Crystal record: MgYGaGe2 (P3m1)

The starting structure is a guess, made by putting other elements into another crystal's structure, and relaxing or resizing it with learned potentials.

How was it computed?
Structure relaxed by r2SCAN in our DFT code. Relaxed separately: PBEsol (our DFT code).

Computing times, on virtual CPUs of a shared AMD EPYC server
Method | k-points | One run
r2SCAN (our DFT code) | 10×10×5 | 50 s on 1 CPU
PBEsol (our DFT code) | 10×10×5 | 33 s on 1 CPU
MS-B86bl (VASP) | 10×10×5 | not given
r2SCAN+SOC (our DFT code) | 10×10×5 | 1.8 min on 1 CPU
HSE06 (our DFT code) | 8×8×4 | 74 s on 2 CPUs
One run is the wall time to compute the 5-atom cell from scratch, at fixed geometry with those k-points, plus any analysis of its bands, orbitals and charges, which differs between methods.

The plasma energy is the unscreened one, from the bands' slopes on the Fermi surface, which was sampled on a fine grid of its own, and not on the k-mesh. It is not the plasmon's energy, which is shifted by transitions between bands. Among metals that have been measured, Drude fits to optical data mostly come within 10% of such values for simple and noble metals. They are up to about 40% lower for transition metals and their compounds, and lower still for strongly correlated ones. The mean over directions is a root mean square. The resistivity is only the part that phonons cause in a perfect, ordered crystal, by the Boltzmann equation with harmonic phonons and no thermal expansion. In tests, half of 74 compounds measured 1.1 to 2 times r2SCAN's value, or 1.2 to 2.1 times PBEsol's, in part from their defects. A quarter measured more, carbides often several times as much, and a few about a third less than was computed. The mean over directions is the inverse of the mean conductivity, and is near a polycrystal's value.

Where are the atoms?
The crystal is trigonal, P3m1 (No. 156), with a = 4.259 Å, c = 6.909 Å. Its sites are Mg 1b (1/3, 2/3, 0.361); Ga 1c (2/3, 1/3, 0.622); Ge 1b (1/3, 2/3, 0.754), 1c (2/3, 1/3, 0.239); Y 1a (0, 0, 0.002).

What does the calculation predict?
Formation energy (eV/atom): r2SCAN gives −0.550, PBEsol gives −0.489
Volume per atom (Å³): r2SCAN gives 21.70, PBEsol gives 21.26
Resistivity from phonons at 300 K (mean over directions), in μΩ cm: PBEsol gives 42.1
Drude plasma energy (mean over directions), in eV: r2SCAN gives 1.73, PBEsol gives 2.35

It has no band gap in r2SCAN, and the states at the Fermi level are mainly Y d and Ge p. It has none in HSE06 either.

What is known of its stability?
At 0 K, r2SCAN finds no imaginary vibration in a supercell of 160 atoms.